Relaxed structures: R-3m B6O(0001) on Fm-3m MgSe(100)

3 cells of B6O(0001) on 5 of MgSe(100), with [11-20] along [001]; the film is strained by +1.5% and −2.4% in the plane and +0.3% along its normal. The learned potential PET-MAD placed the film on the substrate, for up to three pairs of terminations. DFT then relaxed up to 6 Å on each side of the interface, with the rest of the substrate held and the rest of the film rigid, and the same atoms of each slab alone.

The interface (144 B, 35 Mg, 24 O and 35 Se atoms), relaxed in r2SCAN+rVV10:
238
Lattice="3.8544 3.8544 0 -11.5633 7.7089 0 0 0 48" pbc="T T F"
Se -1.921 1.92 7.201
Se -5.775 5.774 7.201
Se -1.921 5.774 7.201
Se -9.63 9.629 7.201
Se -5.775 9.629 7.201
Mg -3.849 3.851 7.414
Mg 0.005 3.851 7.414
Mg -11.558 7.705 7.414
Mg -7.704 7.705 7.414
Mg -3.849 7.705 7.414
Mg -1.926 1.928 9.938
Mg 1.928 1.928 9.938
Mg -5.781 5.783 9.938
Mg -1.926 5.783 9.938
Mg -5.781 9.637 9.938
Se -3.856 3.852 10.045
Se -0.002 3.852 10.045
Se 3.853 3.852 10.045
Se -7.71 7.706 10.045
Se -3.856 7.706 10.045
Mg 0 0 12.732
Se -1.927 1.927 12.732
Se 1.927 1.927 12.732
Mg -3.854 3.854 12.732
Mg 0 3.854 12.732
Se -5.782 5.782 12.732
Se -1.927 5.782 12.732
Mg -7.709 7.709 12.732
Mg -3.854 7.709 12.732
Se -5.782 9.636 12.732
Se 0 0 15.458
Mg -1.927 1.927 15.458
Mg 1.927 1.927 15.458
Se -3.854 3.854 15.458
Se 0 3.854 15.458
Mg -5.782 5.782 15.458
Mg -1.927 5.782 15.458
Se -7.709 7.709 15.458
Se -3.854 7.709 15.458
Mg -5.782 9.636 15.458
Mg 0 0 18.183
Se -1.927 1.927 18.183
Se 1.927 1.927 18.183
Mg -3.854 3.854 18.183
Mg 0 3.854 18.183
Se -5.782 5.782 18.183
Se -1.927 5.782 18.183
Mg -7.709 7.709 18.183
Mg -3.854 7.709 18.183
Se -5.782 9.636 18.183
Se 3.781 3.81 20.847
Mg -1.917 5.844 20.848
Mg -9.642 9.548 20.832
Mg -1.888 1.95 20.905
Mg -5.816 5.689 20.908
Se -7.636 7.639 20.886
Se -3.914 7.668 20.919
Mg -5.834 9.697 20.871
Se -0.064 3.975 21.018
Se -3.813 3.889 21.052
Se -9.752 9.41 23.318
Mg -4.018 7.664 23.525
Mg 0.306 3.693 23.704
Se -6.087 5.92 23.831
Mg -7.788 7.858 23.816
Se -5.594 9.684 23.821
Mg -7.859 11.28 23.82
Se -1.78 1.811 23.933
Se -1.915 6.28 24.032
Mg -3.25 4.066 24.312
B -6.271 5.106 25.786
B -0.991 2.229 25.922
B -2.045 7.252 25.883
B -7.416 8.532 25.938
B -6.212 9.76 25.858
B -7.834 10.308 25.943
B 0.238 3.418 25.973
B -4.641 4.601 26.027
B -1.415 3.874 26.067
O -4.874 7.374 26.632
O -10.075 8.666 26.715
O 0.228 6.075 26.82
B -3.471 7.815 26.837
B 0.462 1.967 26.919
B -5.268 5.959 26.932
B -10.499 7.253 26.936
B -5.959 8.387 26.902
B -2.245 2.687 27.035
B -0.235 4.677 27.039
B -8.662 9.116 26.955
B -4.62 3.247 27.062
B -6.902 5.559 27.495
B -5.484 9.969 27.541
B -1.114 1.51 27.602
B 0.914 3.535 27.6
B -2.367 6.667 27.598
B -7.52 7.976 27.578
B -8.206 10.669 27.609
B -1.79 4.259 27.712
B -4.197 4.832 27.684
O -7.937 6.543 27.777
O 2.314 3.981 27.872
O -2.805 5.296 27.959
B 0.071 2.368 28.649
B -5.525 5.41 28.648
B -2.935 8.004 28.599
B -6.34 8.805 28.627
B -6.777 10.518 28.649
B -1.63 2.82 28.7
B -5.087 3.692 28.695
B -0.365 4.079 28.713
B -8.059 9.255 28.666
B 0.795 1.658 29.99
B -2.644 2.503 30.005
B -4.364 2.954 30.014
B -0.046 5.093 30.012
B -5.198 6.393 29.988
B -10.317 7.661 29.989
B -3.933 7.659 29.96
B -5.639 8.102 29.988
B -9.053 8.934 29.997
O 2.385 3.928 30.817
O -2.754 5.213 30.817
O -7.893 6.497 30.817
B -0.063 0.509 31.048
B 1.949 2.521 31.049
B -3.191 3.806 31.049
B -1.348 5.649 31.048
B -6.487 6.933 31.048
B -4.476 8.945 31.049
B 1.359 4.959 31.051
B -3.78 6.244 31.051
B -8.919 7.529 31.051
B 0.371 2.088 31.696
B -2.061 2.682 31.701
B -4.768 3.372 31.696
B -0.222 4.525 31.703
B -5.362 5.81 31.703
B -10.501 7.095 31.703
B -3.346 7.821 31.701
B -6.053 8.512 31.696
B -8.485 9.106 31.701
O -0.657 3.118 31.931
O -5.796 4.403 31.931
O -7.081 9.542 31.931
B 0.511 0.682 32.76
B 1.782 1.95 32.76
B -3.358 3.235 32.76
B 0.937 5.378 32.754
B -0.774 5.822 32.76
B -4.203 6.663 32.754
B -5.913 7.106 32.76
B -9.342 7.947 32.754
B -4.643 8.374 32.76
B -0.494 0.37 34.088
B 2.093 2.955 34.089
B -3.046 4.24 34.089
B 1.648 4.665 34.094
B -8.186 5.525 34.089
B -1.779 5.509 34.088
B -3.491 5.949 34.094
B -6.918 6.794 34.088
B -8.63 7.234 34.094
O -0.613 3.071 34.916
O -5.752 4.356 34.916
O -7.037 9.495 34.916
B -1.049 1.665 35.148
B 0.794 3.507 35.147
B -1.639 4.103 35.15
B -4.346 4.792 35.147
B -6.778 5.388 35.15
B -2.334 6.804 35.148
B -7.473 8.089 35.148
B -5.63 9.931 35.147
B -8.063 10.527 35.15
B 0.08 0.541 35.8
B 1.919 2.384 35.802
B -3.22 3.668 35.802
B 1.228 5.085 35.795
B -1.204 5.68 35.8
B -3.912 6.37 35.795
B -6.344 6.965 35.8
B -9.051 7.655 35.795
B -4.505 8.808 35.802
O 0.2 6.116 36.03
O -4.939 7.401 36.03
O -10.079 8.685 36.03
B -1.216 1.093 36.859
B 3.078 3.237 36.852
B 1.367 3.68 36.859
B -2.061 4.521 36.852
B -3.772 4.965 36.859
B -7.201 5.806 36.852
B -8.911 6.25 36.859
B -2.501 6.233 36.859
B -7.641 7.518 36.859
B -0.891 2.101 38.167
B 0.361 3.355 38.168
B -1.334 3.797 38.172
B -4.778 4.64 38.168
B -6.474 5.082 38.172
B -2.176 7.24 38.167
B -7.316 8.525 38.167
B -6.063 9.779 38.168
B -7.758 10.222 38.172
O 0.258 6.06 38.903
O -4.881 7.344 38.903
O -10.02 8.629 38.903
B 0.531 1.931 39.199
B -2.209 2.64 39.203
B -4.608 3.216 39.199
B -0.176 4.675 39.204
B -5.315 5.96 39.204
B -10.455 7.244 39.204
B -3.494 7.779 39.203
B -5.893 8.355 39.199
B -8.633 9.064 39.203
B -1.069 1.495 39.867
B 0.97 3.531 39.868
B -1.773 4.236 39.852
B -4.17 4.816 39.868
B -6.912 5.521 39.852
B -2.354 6.634 39.867
B -7.494 7.919 39.867
B -5.454 9.955 39.868
B -8.197 10.66 39.852
O 2.354 3.964 40.075
O -2.786 5.249 40.075
O -7.925 6.534 40.075
B 0.043 2.417 40.814
B -1.533 2.842 40.822
B -5.096 3.702 40.814
B -0.379 3.993 40.821
B -5.518 5.277 40.821
B -2.818 7.981 40.822
B -6.381 8.841 40.814
B -7.957 9.266 40.822
B -6.803 10.417 40.821

The strained slab of R-3m B6O(0001) alone (144 B and 24 O atoms), relaxed in r2SCAN+rVV10:
168
Lattice="3.8544 3.8544 0 -11.5633 7.7089 0 0 0 28" pbc="T T F"
B -0.909 2.177 6.56
B 0.262 3.343 6.558
B -1.352 3.785 6.554
B -4.877 4.628 6.558
B -6.492 5.07 6.554
B -2.193 7.317 6.56
B -7.333 8.601 6.56
B -6.162 9.767 6.558
B -7.777 10.209 6.554
O 0.215 6.074 7.311
O -4.925 7.358 7.311
O -10.064 8.643 7.311
B 0.48 1.954 7.538
B -2.244 2.659 7.525
B -4.66 3.239 7.538
B -0.225 4.677 7.524
B -5.364 5.962 7.524
B -10.504 7.246 7.524
B -3.528 7.798 7.525
B -5.945 8.378 7.538
B -8.668 9.083 7.525
B -1.107 1.515 8.182
B 0.918 3.54 8.182
B -1.81 4.243 8.186
B -4.221 4.825 8.182
B -6.949 5.528 8.186
B -2.392 6.654 8.182
B -7.531 7.939 8.182
B -5.506 9.964 8.182
B -8.234 10.668 8.186
O 2.31 3.978 8.454
O -2.829 5.263 8.454
O -7.968 6.547 8.454
B 0.052 2.381 9.237
B -1.653 2.826 9.241
B -5.087 3.665 9.237
B -0.393 4.085 9.24
B -5.532 5.37 9.24
B -2.937 7.965 9.241
B -6.372 8.805 9.237
B -8.077 9.25 9.241
B -6.817 10.509 9.24
B 0.771 1.66 10.575
B -2.657 2.499 10.567
B -4.368 2.945 10.575
B -0.066 5.089 10.567
B -5.206 6.374 10.567
B -3.942 7.638 10.567
B -10.345 7.659 10.567
B -5.653 8.084 10.575
B -9.081 8.923 10.567
O 2.368 3.917 11.393
O -2.771 5.202 11.393
O -7.911 6.486 11.393
B -0.08 0.498 11.624
B 1.931 2.51 11.625
B -3.208 3.795 11.625
B 1.342 4.948 11.627
B -1.365 5.637 11.624
B -3.797 6.233 11.627
B -6.504 6.922 11.624
B -8.936 7.518 11.627
B -4.493 8.934 11.625
B 0.354 2.076 12.272
B -2.078 2.671 12.277
B -4.785 3.361 12.272
B -0.24 4.514 12.279
B -5.379 5.799 12.279
B -10.518 7.084 12.279
B -3.363 7.81 12.277
B -6.07 8.501 12.272
B -8.502 9.095 12.277
O -0.674 3.107 12.507
O -5.813 4.392 12.507
O -7.098 9.531 12.507
B 0.494 0.671 13.336
B 1.764 1.939 13.336
B -3.375 3.224 13.336
B 0.919 5.367 13.329
B -0.791 5.81 13.336
B -4.22 6.652 13.329
B -5.93 7.095 13.336
B -9.359 7.936 13.329
B -4.66 8.363 13.336
B -0.511 0.359 14.664
B 2.076 2.944 14.664
B -3.064 4.229 14.664
B 1.631 4.654 14.67
B -8.203 5.514 14.664
B -1.796 5.498 14.664
B -3.508 5.938 14.67
B -6.936 6.783 14.664
B -8.647 7.223 14.67
O -0.63 3.06 15.492
O -5.769 4.345 15.492
O -7.054 9.484 15.492
B -1.067 1.653 15.724
B 0.776 3.496 15.723
B -1.656 4.092 15.726
B -4.363 4.781 15.723
B -6.795 5.377 15.726
B -2.351 6.793 15.724
B -7.491 8.078 15.724
B -5.648 9.92 15.723
B -8.08 10.516 15.726
B 0.063 0.529 16.376
B 1.902 2.373 16.378
B -3.238 3.657 16.378
B 1.211 5.074 16.371
B -1.222 5.669 16.376
B -3.929 6.359 16.371
B -6.361 6.954 16.376
B -9.068 7.644 16.371
B -4.522 8.797 16.378
O 0.183 6.105 16.606
O -4.956 7.39 16.606
O -10.096 8.674 16.606
B -1.234 1.082 17.435
B 3.061 3.225 17.428
B 1.35 3.669 17.435
B -2.078 4.51 17.428
B -3.789 4.954 17.435
B -7.218 5.795 17.428
B -8.928 6.239 17.435
B -2.518 6.222 17.435
B -7.658 7.506 17.435
B -0.909 2.09 18.742
B 0.344 3.344 18.744
B -1.352 3.786 18.748
B -4.795 4.629 18.744
B -6.491 5.071 18.748
B -2.193 7.229 18.742
B -7.333 8.514 18.742
B -6.08 9.768 18.744
B -7.776 10.21 18.748
O 0.241 6.048 19.479
O -4.898 7.333 19.479
O -10.037 8.618 19.479
B 0.514 1.92 19.774
B -2.226 2.629 19.779
B -4.625 3.205 19.774
B -0.193 4.664 19.78
B -5.333 5.949 19.78
B -10.472 7.233 19.78
B -3.511 7.768 19.779
B -5.91 8.344 19.774
B -8.651 9.053 19.779
B -1.087 1.484 20.442
B 0.952 3.52 20.444
B -1.79 4.225 20.428
B -4.187 4.805 20.444
B -6.93 5.51 20.428
B -2.371 6.623 20.442
B -7.511 7.908 20.442
B -5.472 9.944 20.444
B -8.214 10.649 20.428
O 2.337 3.953 20.651
O -2.803 5.238 20.651
O -7.942 6.522 20.651
B 0.026 2.406 21.39
B -1.55 2.831 21.398
B -5.114 3.69 21.39
B -0.396 3.982 21.396
B -5.536 5.266 21.396
B -2.835 7.97 21.398
B -6.398 8.83 21.39
B -7.974 9.255 21.398
B -6.82 10.406 21.396
